Relaxed structures: Ba4SrAu2O8

One point defect at a time was put into Ba4SrAu2O8: Ba vacancy; H interstitial. The perfect cell has 60 atoms. Its lattice was held, and the atoms relaxed.

Ba4SrAu2O8 (I4/mmm), relaxed in PBEsol:
{"group": "I4/mmm", "cell": {"a": 8.481, "c": 6.909}, "sites": [["Au", "4d", 0, 0.5, 0.25], ["Ba", "8h", 0.2229, 0.2229, 0.5], ["O", "16n", 0, 0.2604, 0.2313], ["Sr", "2a", 0, 0, 0]]}

A neutral Ba vacancy in Ba4SrAu2O8 (I4/mmm), 60-atom cell, relaxed in r2SCAN:
{"group": "Imm2", "cell": {"a": 12.098, "b": 13.974, "c": 12.098}, "sites": [["Au", "8e", 0.2458, 0.3729, 0.7555], ["Au", "8e", 0.2478, 0.3758, 0.254], ["Ba", "2a", 0, 0, 0.2504], ["Ba", "2b", 0, 0.5, 0.2834], ["Ba", "2b", 0, 0.5, 0.7261], ["Ba", "4c", 0.2118, 0, 0.5055], ["Ba", "4c", 0.2428, 0, 0.0045], ["Ba", "4d", 0, 0.2467, 0.7788], ["Ba", "4d", 0, 0.2503, 0.2291], ["Ba", "8e", 0.2246, 0.2548, 0.0039], ["O", "8e", 0.1282, 0.3851, 0.8743], ["O", "8e", 0.1296, 0.3665, 0.6339], ["O", "8e", 0.1297, 0.3861, 0.1346], ["O", "8e", 0.13, 0.1278, 0.642], ["O", "8e", 0.1305, 0.368, 0.3754], ["O", "8e", 0.1335, 0.133, 0.3695], ["O", "8e", 0.1342, 0.1214, 0.8691], ["O", "8e", 0.1374, 0.1263, 0.1396], ["Sr", "2a", 0, 0, 0.7621], ["Sr", "2b", 0, 0.5, 0.0046], ["Sr", "4d", 0, 0.2854, 0.5037]]}

A neutral Ba vacancy in Ba4SrAu2O8 (I4/mmm), 60-atom cell, relaxed in PBEsol:
{"group": "Imm2", "cell": {"a": 11.994, "b": 13.819, "c": 11.994}, "sites": [["Au", "8e", 0.2458, 0.3729, 0.7555], ["Au", "8e", 0.2476, 0.3756, 0.254], ["Ba", "2a", 0, 0, 0.2508], ["Ba", "2b", 0, 0.5, 0.2831], ["Ba", "2b", 0, 0.5, 0.726], ["Ba", "4c", 0.212, 0, 0.5057], ["Ba", "4c", 0.2431, 0, 0.0046], ["Ba", "4d", 0, 0.247, 0.7787], ["Ba", "4d", 0, 0.2504, 0.2293], ["Ba", "8e", 0.2248, 0.2551, 0.0039], ["O", "8e", 0.1277, 0.3849, 0.8748], ["O", "8e", 0.1291, 0.3857, 0.134], ["O", "8e", 0.1293, 0.3669, 0.6333], ["O", "8e", 0.1294, 0.1278, 0.6416], ["O", "8e", 0.13, 0.3681, 0.3758], ["O", "8e", 0.1329, 0.1328, 0.37], ["O", "8e", 0.134, 0.1219, 0.8698], ["O", "8e", 0.1368, 0.1263, 0.139], ["Sr", "2a", 0, 0, 0.7618], ["Sr", "2b", 0, 0.5, 0.0044], ["Sr", "4d", 0, 0.2855, 0.5038]]}

A neutral H interstitial in Ba4SrAu2O8 (I4/mmm), 60-atom cell, relaxed in r2SCAN:
{"group": "I4mm", "cell": {"a": 12.098, "c": 13.974}, "sites": [["Au", "8c", 0.2498, 0.2498, 0.6261], ["Au", "8c", 0.2498, 0.2498, 0.8747], ["Ba", "8d", 0, 0.2214, 0.2504], ["Ba", "8d", 0, 0.2216, 0.7503], ["Ba", "8d", 0, 0.2742, 0.0035], ["Ba", "8d", 0, 0.2743, 0.4973], ["H", "2a", 0, 0, 0.7504], ["O", "8c", 0.1321, 0.1321, 0.615], ["O", "8c", 0.1321, 0.1321, 0.8857], ["O", "8c", 0.1331, 0.1331, 0.3813], ["O", "8c", 0.1331, 0.1331, 0.1194], ["O", "16e", 0.1305, 0.3685, 0.8667], ["O", "16e", 0.1305, 0.3685, 0.6341], ["Sr", "2a", 0, 0, 0.5526], ["Sr", "2a", 0, 0, 0.9479], ["Sr", "4b", 0, 0.5, 0.2507]]}

A neutral H interstitial in Ba4SrAu2O8 (I4/mmm), 60-atom cell, relaxed in PBEsol:
{"group": "I4mm", "cell": {"a": 11.994, "c": 13.819}, "sites": [["Au", "8c", 0.2498, 0.2498, 0.6262], ["Au", "8c", 0.2498, 0.2498, 0.8745], ["Ba", "8d", 0, 0.2216, 0.2504], ["Ba", "8d", 0, 0.2217, 0.7503], ["Ba", "8d", 0, 0.274, 0.0036], ["Ba", "8d", 0, 0.2741, 0.4972], ["H", "2a", 0, 0, 0.7506], ["O", "8c", 0.1316, 0.1316, 0.6153], ["O", "8c", 0.1317, 0.1317, 0.8853], ["O", "8c", 0.1325, 0.1325, 0.3812], ["O", "8c", 0.1326, 0.1326, 0.1196], ["O", "16e", 0.13, 0.369, 0.8669], ["O", "16e", 0.13, 0.3689, 0.6338], ["Sr", "2a", 0, 0, 0.5527], ["Sr", "2a", 0, 0, 0.9475], ["Sr", "4b", 0, 0.5, 0.2509]]}
